Relaxed structures: Pa-3 RuSe2(100) on I4/mcm KN3(001)

1 cell of RuSe2(100) on 1 of KN3(001), with [001] along [010]; the film is strained by +1.7% and +1.7% in the plane and −0.7% along its normal. The learned potential PET-MAD placed the film on the substrate, for up to three pairs of terminations. DFT then relaxed up to 6 Å on each side of the interface, with the rest of the substrate held and the rest of the film rigid, and the same atoms of each slab alone.

The interface (12 K, 36 N, 16 Ru and 32 Se atoms), relaxed in r2SCAN+rVV10:
96
Lattice="6.0584 0 0 0 6.0584 0 0 0 57.6" pbc="T T F"
N 0.84 2.202 6.84
N 0.008 3.033 6.832
N 5.23 3.86 6.827
K 6.056 0.003 8.253
K 3.036 3.035 8.256
N 5.229 2.196 9.968
N 6.057 3.029 9.964
N 0.827 3.861 9.964
N 3.862 5.228 10.046
N 3.033 0.002 10.057
N 2.201 0.833 10.053
K 0 0.005 11.769
K 3.028 3.033 11.771
N 3.029 0 13.513
N 3.865 0.836 13.513
N 0.836 2.193 13.513
N 0 3.029 13.513
N 5.223 3.865 13.513
N 2.193 5.223 13.513
K 0 0 15.24
K 3.029 3.029 15.24
N 3.029 0 16.966
N 2.193 0.836 16.966
N 5.223 2.193 16.966
N 0 3.029 16.966
N 0.836 3.865 16.966
N 3.865 5.223 16.966
K 0 0 18.693
K 3.029 3.029 18.693
N 3.029 0 20.42
N 3.865 0.836 20.42
N 0.836 2.193 20.42
N 0 3.029 20.42
N 5.223 3.865 20.42
N 2.193 5.223 20.42
K 3.022 3.024 22.191
K 6.052 6.056 22.193
N 5.22 2.2 23.925
N 6.052 3.032 23.926
N 0.826 3.864 23.929
N 3.835 5.215 23.937
N 3.007 6.05 23.945
N 2.179 0.827 23.957
K 5.986 0.029 25.719
K 3.051 3.006 25.72
N 3.768 0.579 27.11
N 2.842 5.909 27.141
N 1.918 5.192 27.249
Se 4.819 3.739 28.537
Se 1.731 2.248 28.614
Ru 3.966 1.491 29.305
Ru 1.018 4.487 29.306
Se 0.257 0.746 29.904
Se 3.323 5.223 29.974
Se 3.364 2.208 31.5
Se 0.326 3.781 31.493
Ru 1.05 1.478 32.194
Ru 4.088 4.507 32.199
Se 4.817 0.746 32.907
Se 1.78 5.239 32.907
Se 1.784 2.201 34.459
Se 4.813 3.775 34.455
Ru 4.086 1.474 35.16
Ru 1.056 4.502 35.16
Se 0.331 0.742 35.859
Se 3.36 5.227 35.86
Se 3.361 2.198 37.416
Se 0.329 3.77 37.415
Ru 1.06 1.472 38.115
Ru 4.086 4.5 38.116
Se 4.816 0.746 38.818
Se 1.782 5.231 38.817
Se 1.784 2.201 40.374
Se 4.813 3.775 40.37
Ru 4.086 1.474 41.074
Ru 1.056 4.502 41.075
Se 0.331 0.742 41.774
Se 3.36 5.227 41.775
Se 3.361 2.198 43.331
Se 0.329 3.77 43.33
Ru 1.06 1.472 44.03
Ru 4.086 4.5 44.031
Se 4.816 0.746 44.733
Se 1.782 5.231 44.732
Se 1.81 2.218 46.287
Se 4.84 3.759 46.286
Ru 4.097 1.476 46.991
Ru 1.067 4.499 46.992
Se 0.323 0.743 47.666
Se 3.354 5.236 47.667
Se 3.315 2.207 49.327
Se 0.284 3.767 49.328
Ru 0.968 1.395 49.814
Ru 3.995 4.58 49.814
Se 4.826 0.706 50.603
Se 1.798 5.272 50.602

The strained slab of Pa-3 RuSe2(100) alone (16 Ru and 32 Se atoms), relaxed in r2SCAN+rVV10:
48
Lattice="6.0584 0 0 0 6.0584 0 0 0 35.84" pbc="T T F"
Se 1.734 2.229 6.914
Se 4.764 3.719 6.914
Ru 3.924 1.53 7.692
Ru 0.895 4.417 7.692
Se 0.208 0.721 8.22
Se 3.237 5.227 8.219
Se 3.273 2.198 9.838
Se 0.245 3.749 9.838
Ru 0.981 1.455 10.523
Ru 4.011 4.492 10.521
Se 4.741 0.723 11.233
Se 1.713 5.224 11.234
Se 1.708 2.187 12.783
Se 4.737 3.76 12.78
Ru 4.01 1.459 13.484
Ru 0.98 4.487 13.485
Se 0.255 0.727 14.184
Se 3.283 5.212 14.184
Se 3.284 2.183 15.74
Se 0.253 3.755 15.74
Ru 0.984 1.457 16.44
Ru 4.009 4.485 16.441
Se 4.739 0.731 17.142
Se 1.706 5.216 17.142
Se 1.708 2.187 18.698
Se 4.737 3.76 18.695
Ru 4.01 1.459 19.399
Ru 0.98 4.487 19.4
Se 0.255 0.727 20.099
Se 3.283 5.212 20.099
Se 3.284 2.183 21.655
Se 0.253 3.755 21.654
Ru 0.984 1.457 22.355
Ru 4.009 4.485 22.356
Se 4.739 0.731 23.057
Se 1.706 5.216 23.057
Se 1.734 2.204 24.612
Se 4.763 3.744 24.611
Ru 4.021 1.461 25.316
Ru 0.991 4.484 25.316
Se 0.247 0.728 25.991
Se 3.277 5.221 25.991
Se 3.239 2.192 27.652
Se 0.208 3.752 27.653
Ru 0.892 1.38 28.138
Ru 3.918 4.565 28.138
Se 4.75 0.691 28.928
Se 1.721 5.257 28.926
